Relaxed structures: amorphous Si76Al24 oxynitride with 18% N

A learned potential made each cell by melting and quenching, and DFT then relaxed it at 0 K.

A cell of the glass, with its volume free (Al9N11O51Si27), relaxed in r2SCAN+rVV10:
98
Lattice="10.5972 0 0 0 10.5972 0 0 0 10.5972" pbc="T T T"
O 5.477 1.892 0.208
Si 1.195 1.684 0.514
O 1.32 0.002 0.601
O 9.28 10.251 0.749
O 4.407 3.97 0.833
O 6.804 10.428 0.762
O 2.795 1.93 0.863
Al 3.142 10.461 0.861
O 8.384 5.469 1.004
Si 0.058 9.52 0.965
Si 9.783 3.203 1.344
Si 4.433 2.195 1.44
Si 1.65 5.204 1.441
O 4.962 6.466 1.474
O 2.959 8.776 1.522
O 0.262 4.417 1.631
N 0.109 1.884 1.819
O 1.269 6.732 1.766
O 4.385 0.514 1.923
Al 6.015 10.396 2.284
O 8.55 3.354 2.396
Al 4.823 4.743 2.391
Si 8.213 4.924 2.483
Al 4.364 7.916 2.456
Si 1.791 8.046 2.515
N 0.342 9.025 2.625
O 2.774 4.825 2.666
O 5.745 8.778 2.765
N 4.91 2.934 2.907
O 6.659 5.092 2.975
Al 0.282 1.761 3.649
O 9.15 5.643 3.571
N 2.955 7.65 3.679
N 6.478 0.775 3.763
O 1.961 1.547 3.946
O 8.52 9.879 3.943
Si 9.951 9.179 4.081
Si 5.646 2.145 4.239
Al 3.02 4.693 4.424
O 4.768 5.144 4.391
O 9.676 2.4 4.709
Si 6.399 4.866 4.66
O 9.631 7.79 4.851
Si 7.279 10.454 4.91
Si 8.912 6.35 5.008
N 6.855 3.273 5.066
O 0.237 10.175 5.05
O 4.401 1.719 5.254
Si 2.785 1.826 5.328
O 7.297 6.086 5.282
Si 2.909 7.464 5.339
O 2.179 5.927 5.531
O 6.4 9.242 5.563
N 2.421 3.469 5.654
Si 8.422 2.455 5.75
O 4.413 7.464 5.923
O 2.025 8.583 6.072
N 7.827 0.845 6.179
O 9.718 5.637 6.195
Si 1.256 10.004 6.341
O 2.22 0.703 6.381
Si 5.51 8.443 6.623
Si 1.946 4.598 6.785
N 8.827 2.73 7.43
O 6.478 7.567 7.541
O 0.546 4.375 7.641
O 4.651 9.365 7.657
Si 7.795 1.411 7.823
O 2.97 5.235 7.817
Si 9.997 5.933 7.787
O 0.534 9.779 7.753
O 9.011 7.266 7.979
O 6.237 1.762 8.207
O 0.761 6.76 8.304
Si 7.598 7.567 8.703
Al 10.041 3.23 8.781
Al 0.84 8.477 8.818
O 9.234 5.02 8.944
O 4.243 3.276 9.012
O 2.674 8.082 9.004
Al 2.386 6.302 9.053
Si 4.036 9.065 9.117
O 8.358 0.769 9.205
Si 5.718 2.67 9.424
O 7.797 8.973 9.421
O 4.423 5.873 9.607
O 0.715 2.285 9.708
O 6.772 3.878 9.723
N 7.051 6.418 9.839
O 3.592 10.406 9.806
Si 3.72 4.427 10.018
Si 7.98 4.908 10.088
O 5.068 8.268 10.108
N 2.198 5.06 10.44
O 0.275 8.413 10.438
Si 7.987 10.265 10.351
O 9.117 3.324 10.456
Si 5.502 6.747 10.458

A cell of the glass, with its volume free (Al9N11O51Si27), relaxed in r2SCAN+rVV10:
98
Lattice="10.8926 0 0 0 10.8926 0 0 0 10.8926" pbc="T T T"
Si 8.521 3.857 0.232
O 5.978 6.739 0.247
O 2.996 2.326 0.287
O 10.224 3.91 0.349
N 8.216 8.573 0.282
O 10.004 10.248 0.266
O 4.13 4.695 0.55
Si 0.291 0.455 0.746
N 4.13 8.713 0.682
Si 4.35 10.439 0.743
Al 7.388 0.822 0.789
O 7.936 2.502 0.758
O 7.891 5.266 0.78
Si 2.704 3.788 0.86
O 1.669 7.234 1.143
N 5.755 0.215 1.278
Si 9.065 9.326 1.542
O 1.204 10.253 1.549
O 10.886 1.736 1.633
Al 0.006 6.975 1.556
Si 3.049 7.76 1.635
Al 5.547 5.52 1.67
O 1.954 3.761 2.23
O 4.123 6.658 2.218
N 8.319 10.686 2.162
Al 0.235 3.383 2.255
O 10.042 8.305 2.293
O 3.566 10.84 2.27
O 5.748 3.958 2.442
O 10.632 5.446 2.44
Si 2.175 10.152 2.806
Al 5.235 0.125 3.041
O 2.78 8.637 3.012
O 6.378 6.601 3.077
O 7.542 2.1 3.317
Si 6.102 2.85 3.547
Al 4.891 7.708 3.488
Si 8.338 0.695 3.559
O 5.087 1.632 3.831
O 9.84 0.989 3.996
Si 10.373 5.278 4.046
O 5.578 9.372 3.992
N 10.772 3.567 4.082
O 1.592 10.822 4.086
Si 7.477 6.569 4.322
O 7.86 8.144 4.386
N 8.643 5.338 4.515
O 0.176 6.66 4.642
O 3.986 7.15 4.822
O 7.563 10.807 4.785
O 6.262 3.686 4.941
Si 10.355 2.154 4.99
Si 6.985 9.345 5.097
O 6.352 6.335 5.61
Si 1.218 10.695 5.673
O 9.017 2.654 5.815
O 0.502 9.202 5.807
Si 8.813 4.248 5.899
O 0.416 1.226 5.954
Si 0.039 7.643 5.984
Si 6.089 4.695 6.124
Si 4.63 6.775 6.195
O 10.262 4.774 6.444
O 9.421 7.546 6.497
O 2.575 10.744 6.47
O 4.076 2.583 6.65
N 4.564 5.15 6.665
N 6.84 8.945 6.738
N 7.527 4.499 7.014
O 1.956 4.344 7.116
O 0.974 6.793 7.069
O 4.464 7.955 7.244
Al 3.65 0.955 7.252
Si 3.522 3.919 7.326
Si 0.63 5.23 7.356
O 4.921 10.704 7.624
Al 8.292 8.109 7.665
Si 5.453 9.217 7.711
O 2.747 1.711 8.547
Si 7.945 5.122 8.494
O 9.115 9.294 8.624
O 10.824 4.966 8.79
O 3.905 4.207 8.898
N 7.853 6.684 8.889
O 5.673 8.737 9.3
O 8.263 3.938 9.493
O 3.803 6.778 9.743
Si 2.552 1.267 10.031
Si 3.406 5.247 10.002
Si 8.676 9.805 10.043
O 7.796 0.229 10.092
O 1.001 0.855 10.256
O 3.518 0.009 10.356
Si 0.197 5.085 10.373
Si 4.939 7.788 10.382
N 1.861 4.786 10.583
O 10.373 6.453 10.85
Al 7.813 6.85 10.765

A cell of the glass, with its volume free (Al8N12O52Si29), relaxed in r2SCAN+rVV10:
101
Lattice="11.1143 0 0 0 11.1143 0 0 0 11.1143" pbc="T T T"
O 6.093 1.094 0.248
N 8.118 3.082 0.476
O 4.535 6.911 0.457
Si 1.378 7.089 0.569
Si 6.103 7.32 0.596
Al 9.805 2.47 0.844
N 7.013 5.929 0.943
O 2.126 8.455 0.924
N 10.43 0.727 1.082
O 10.904 3.811 1.143
N 4.219 4.203 1.124
O 2.253 5.832 1.086
O 3.852 0.022 1.221
Si 2.348 0.844 1.282
Si 3.831 5.828 1.417
Si 9.92 7.978 1.369
N 11.065 6.692 1.458
Si 5.343 0.675 1.62
O 2.509 2.295 1.945
Si 10.836 5.106 2.036
O 6.254 8.211 1.96
Al 2.842 9.562 2.038
O 10.587 9.249 2.058
N 1.591 10.85 2.286
Si 11.015 10.775 2.266
Si 3.835 3.103 2.364
Si 7.816 6.259 2.367
O 8.735 7.565 2.388
O 5.025 2.001 2.502
O 6.128 10.706 2.478
O 9.051 5.025 2.587
O 9.36 2.463 3.028
O 4.163 6.221 2.951
O 4.086 9.127 3.105
Si 5.697 9.233 3.124
O 0.494 4.782 3.448
O 10.383 0.041 3.731
Si 8.698 3.804 3.714
O 3.481 3.868 3.75
O 7.041 6.075 3.763
Si 9.998 1.477 4.249
Si 3.819 5.372 4.278
N 7.166 3.512 4.385
O 0.194 2.317 4.743
N 6.308 9.201 4.715
Si 0.13 3.946 4.804
O 9.645 4.246 4.968
Si 6.651 5.076 4.992
O 2.657 6.166 5.047
O 6.129 0.968 5.313
O 8.751 1.411 5.268
O 5.073 5.208 5.275
Si 7.278 2.101 5.462
Si 5.89 10.515 5.809
O 9.086 8.069 5.987
O 0.979 4.474 6.053
Al 7.445 8.604 6.107
O 0.432 7.052 6.191
O 7.433 5.586 6.264
Si 1.626 5.957 6.257
O 4.396 10.359 6.471
O 7.305 2.799 6.913
O 7.024 10.12 6.906
Si 10.226 7.561 6.964
O 2.397 6.031 7.66
Al 7.853 6.05 7.835
O 7.048 7.687 7.798
O 9.777 3.059 8.022
O 9.635 6.355 7.978
Si 3.895 10.119 8.016
O 10.649 8.6 8.146
O 2.589 9.189 8.245
Si 8.147 3.055 8.261
O 1.365 2.089 8.435
O 3.489 0.471 8.583
O 5.193 9.526 8.816
Si 0.074 3.003 8.904
O 7.728 4.582 8.853
Si 6.68 8.889 8.968
Al 1.098 8.934 9.085
N 0.649 4.564 9.2
Si 2.02 5.583 9.182
O 8 9.76 9.235
O 7.572 1.919 9.265
Si 2.558 1.48 9.403
Al 10.582 5.95 9.565
Al 9.615 9.375 9.618
O 3.471 5.092 9.78
N 0.042 10.287 9.825
N 1.15 7.02 9.922
O 3.586 2.565 9.998
O 10.601 2.077 10.171
O 5.875 3.612 10.318
O 6.529 7.961 10.315
Si 4.276 3.882 10.553
O 9.367 5.567 10.641
Si 0.131 0.567 10.701
Si 6.923 2.331 10.713
N 1.807 0.91 10.811
Al 7.889 4.773 10.89
O 9.565 8.247 10.946

A cell of the glass, with its volume free (Al9N11O51Si27), relaxed in r2SCAN+rVV10:
98
Lattice="10.8776 0 0 0 10.8776 0 0 0 10.8776" pbc="T T T"
O 7.665 8.531 0.041
Al 9.037 9.522 0.319
O 7.425 1.42 0.401
O 6.281 5.909 0.471
O 2.242 8.547 0.668
O 10.54 8.766 0.714
Si 3.479 7.564 0.812
Al 6.514 7.58 0.818
O 0.478 2.042 0.915
O 3.834 3.681 0.926
O 7.997 4.089 0.971
N 4.895 8.424 1.115
Si 7.538 0.83 1.901
N 8.859 10.663 1.919
O 3.007 6.556 2.047
O 6.194 10.765 2.149
Si 1.015 1.668 2.419
Si 3.773 3.083 2.44
Si 5.522 9.28 2.38
O 2.63 1.942 2.507
Si 8.005 3.792 2.535
O 0.596 0.155 2.835
O 7.796 2.205 2.821
N 6.825 7.978 2.806
O 9.412 4.493 2.896
O 5.166 2.733 3.122
Si 9.957 10.493 3.211
O 3.54 4.452 3.441
O 6.904 4.726 3.444
O 1.007 5.252 3.421
Si 2.534 5.8 3.355
O 0.372 2.701 3.466
O 4.549 9.422 3.686
Si 10.714 4.175 3.78
Si 7.938 8.753 3.9
N 9.633 8.938 3.871
Al 6.905 6.455 4.022
Al 5.278 4.107 4.32
O 9.601 0.506 4.579
O 6.947 9.871 4.644
O 2.895 6.638 4.684
O 8.037 7.444 5.001
Si 5.355 9.638 5.061
O 5.663 5.884 5.18
O 10.066 4.132 5.259
Al 9.822 8.106 5.519
O 4.66 0.088 5.831
N 4.781 3.221 5.829
O 10.416 6.586 6.002
Si 10.087 0.363 6.101
O 6.793 1.34 6.211
Si 5.231 1.657 6.182
N 5.256 8.416 6.198
O 0.512 1.305 6.272
Si 2.521 6.53 6.269
O 1.651 5.144 6.376
Si 9.809 5.168 6.463
Si 5.307 6.735 6.594
O 1.944 7.943 6.708
N 10.28 9.563 6.784
O 8.278 5.409 6.973
O 9.083 1.041 7.165
N 3.895 6.023 7.243
Si 7.571 0.624 7.449
Al 3.881 3.374 7.417
O 2.061 2.937 7.524
N 7.532 9.78 7.539
Al 1.207 9.2 7.649
Si 1.31 1.371 7.674
O 4.455 1.625 7.684
O 10.484 4.384 7.744
Si 6.121 8.817 7.706
Si 1.198 4.421 7.764
N 2.165 10.806 7.756
Al 3.925 10.789 7.772
N 6.416 7.094 7.914
Si 7.967 6.442 8.219
O 9.038 7.665 8.187
Si 9.099 9.293 8.159
O 5.01 9.682 8.506
O 7.002 1.277 8.768
O 0.36 1.646 8.989
O 1.785 5.167 9.021
O 4.079 3.961 9.128
Al 3.434 5.719 9.059
O 0.942 8.567 9.218
O 9.381 10.084 9.513
O 8.2 5.646 9.599
O 6.636 3.614 9.821
Si 6.558 2.017 10.093
O 2.503 2.096 10.162
Si 1.077 1.37 10.434
O 4.992 1.751 10.412
Si 3.855 2.888 10.395
O 3.749 6.698 10.368
Si 7.261 4.862 10.653
Si 0.971 9.094 10.74
O 1.259 10.71 10.728

A cell of the glass, with its volume free (Al9N11O51Si27), relaxed in r2SCAN+rVV10:
98
Lattice="10.7285 0 0 0 10.7285 0 0 0 10.7285" pbc="T T T"
O 7.398 3.57 0.158
Si 2.317 2.011 0.456
O 10.649 5.225 0.465
O 2.578 9.192 0.477
O 4.614 5.583 0.552
O 9.017 7.695 0.6
Si 3.115 5.031 0.677
Si 10.651 8.16 0.707
Si 5.834 6.635 0.845
O 2.969 3.454 0.907
Al 8.489 9.539 1.107
O 10.309 9.743 1.194
N 4.663 10.53 1.436
O 7.018 5.748 1.537
N 2.062 0.792 1.636
Si 7.386 4.166 1.691
O 2.266 5.721 1.823
O 5.314 7.845 1.807
Si 3.031 10.13 1.752
Al 0.536 5.604 1.998
O 0.358 7.445 2.093
O 9.854 1.507 2.245
Al 0.386 0.34 2.263
O 8.889 3.951 2.283
Si 5.622 9.389 2.328
N 7.302 9.636 2.449
O 6.338 3.483 2.725
Si 9.701 2.821 3.138
O 2.927 9.159 3.074
O 0.531 3.509 3.374
O 10.547 5.758 3.747
Al 10.561 7.56 3.802
O 9.417 8.809 3.758
O 0.662 10.478 3.835
O 5.211 9.387 3.943
Si 7.845 8.979 3.954
O 7.398 7.401 4.105
Al 6.152 3.939 4.378
Si 3.759 8.952 4.539
O 9.052 2.598 4.588
Si 0.678 4.6 4.6
O 7.679 4.887 4.747
O 4.84 4.862 4.963
O 2.007 5.39 5.046
N 1.055 7.96 5.022
Si 1.16 9.671 5.09
Si 7.651 6.418 5.345
N 3.805 7.372 5.322
O 7.471 9.75 5.323
N 2.844 9.91 5.618
Si 2.174 6.909 5.682
O 6.616 2.89 5.829
Al 8.357 3.56 5.849
O 0.15 3.937 5.966
Si 4.842 6.128 5.95
O 9.034 6.68 6.188
O 6.362 6.548 6.291
O 0.581 10.235 6.516
O 5.863 0.591 6.781
Si 6.911 10.062 6.802
Si 5.939 2.157 7.145
Si 2.101 10.379 7.113
O 8.374 4.504 7.303
O 2.07 6.76 7.344
O 2.42 1.166 7.438
O 4.366 5.701 7.516
O 4.491 2.708 7.561
Si 0.533 3.808 7.596
Si 9.219 5.838 7.642
O 6.224 8.825 7.557
O 8.22 10.642 7.593
O 10.369 2.551 7.995
O 2.104 3.538 8.078
N 0 5.302 8.197
Si 3.146 2.255 8.346
O 6.894 2.52 8.401
Si 3.174 6.258 8.42
O 2.251 9.571 8.491
O 8.726 6.92 8.77
Al 5.403 8.481 9.052
Si 8.845 10.578 9.062
O 3.64 7.652 9.234
O 10.441 10.688 9.161
Al 10.482 1.682 9.456
O 4.867 10.024 9.519
O 2.496 5.476 9.773
Al 0.592 5.896 9.784
Si 2.249 8.616 9.757
O 8.669 1.421 9.871
Si 8.01 7.774 9.928
N 3.478 1.566 9.951
Si 7.247 2.283 9.951
N 8.042 9.497 10.028
N 6.394 7.332 10.128
N 0.814 7.736 10.066
Si 4.786 0.501 10.543
O 0.886 2.336 10.526
O 6.185 1.306 10.627

A cell of the glass, with its volume free (Al8N12O52Si29), relaxed in r2SCAN+rVV10:
101
Lattice="11.1409 0 0 0 11.1409 0 0 0 11.1409" pbc="T T T"
O 7.246 0.96 0.097
O 2.811 2.415 0.14
O 5.391 10.319 0.111
O 0.72 0.311 0.227
O 6.227 5.823 0.318
Si 4.695 6.221 0.341
O 10.858 9.006 0.494
Si 4.076 9.195 0.472
Si 9.894 7.764 0.945
O 9.457 11.115 1.015
Si 10.936 10.511 1.125
O 6.127 3.277 1.184
O 10.827 6.543 1.409
Si 8.091 0.608 1.472
Al 2.088 2.782 1.685
O 4.014 6.036 1.816
Si 5.533 10.711 1.819
O 4.902 1.045 1.884
N 1.569 4.541 2.02
O 8.893 8.321 2.117
N 4.382 9.534 2.132
N 7.146 10.518 2.232
Si 5.339 2.561 2.348
O 8.398 1.711 2.627
Si 3.11 4.952 2.554
Si 0.26 5.56 2.577
O 0.332 10.367 2.631
O 1.443 1.617 2.702
N 3.917 3.41 2.908
O 10.077 4.753 3.111
Si 8.02 9.269 3.086
Si 1.204 0.27 3.517
O 2.784 8.057 3.561
Si 3.565 9.42 3.63
O 6.162 2.2 3.713
O 0.751 6.4 3.85
O 6.821 8.438 3.812
O 2.629 10.721 3.892
Si 7.738 2.086 4.094
O 3.148 5.316 4.212
O 8.875 9.927 4.272
Si 9.299 4.874 4.522
O 8.092 6.025 4.494
Si 4.177 3.999 4.615
Al 2.214 6.839 4.624
O 0.374 0.557 4.848
N 8.47 3.439 4.807
N 5.666 4.564 4.915
Si 6.6 5.822 5.017
N 4.675 9.514 4.989
Si 6.138 8.66 5.262
N 7.993 1.203 5.609
O 3.539 3.09 5.795
O 10.173 5.152 5.83
O 6.052 7.115 5.788
Al 8.452 10.611 5.796
Si 8.615 2.651 6.323
N 2.632 7.323 6.296
Al 11.112 0.962 6.402
O 7.112 9.476 6.396
Si 4.016 9.822 6.539
O 10.276 2.467 6.679
O 1.472 4.234 6.853
N 2.286 9.964 6.917
O 9.938 10.711 6.939
O 1.726 1.58 7.04
O 4.213 0.289 7.056
Si 2.57 3.143 7.096
Al 10.922 4.229 7.06
O 0.085 8.346 7.105
Si 1.685 8.359 7.25
Si 2.671 0.318 7.577
O 8.127 3.496 7.621
N 4.736 8.683 7.582
Si 3.696 7.28 7.678
O 4.293 5.804 7.974
Si 10.435 9.47 7.981
Al 6.383 9.213 8.173
N 3.335 3.215 8.632
O 8.437 6.021 8.571
O 2.414 7.824 8.645
O 9.187 8.707 8.603
O 10.387 4.325 8.678
Si 8.792 4.434 8.872
O 0.373 10.201 8.913
O 6.609 10.778 8.916
Si 4.327 4.622 9.109
O 2.578 0.652 9.218
O 6.883 7.985 9.248
Si 8.375 7.44 9.345
O 5.745 4.015 9.456
Si 3.439 2.014 9.878
O 4.927 1.41 10.004
Si 6.113 0.356 10.232
Al 1.524 10.571 10.163
O 8.28 3.985 10.316
O 3.755 5.329 10.471
O 9.008 7.31 10.82
Al 6.682 4.21 10.942
O 2.765 9.686 10.921
O 4.519 7.776 11.087
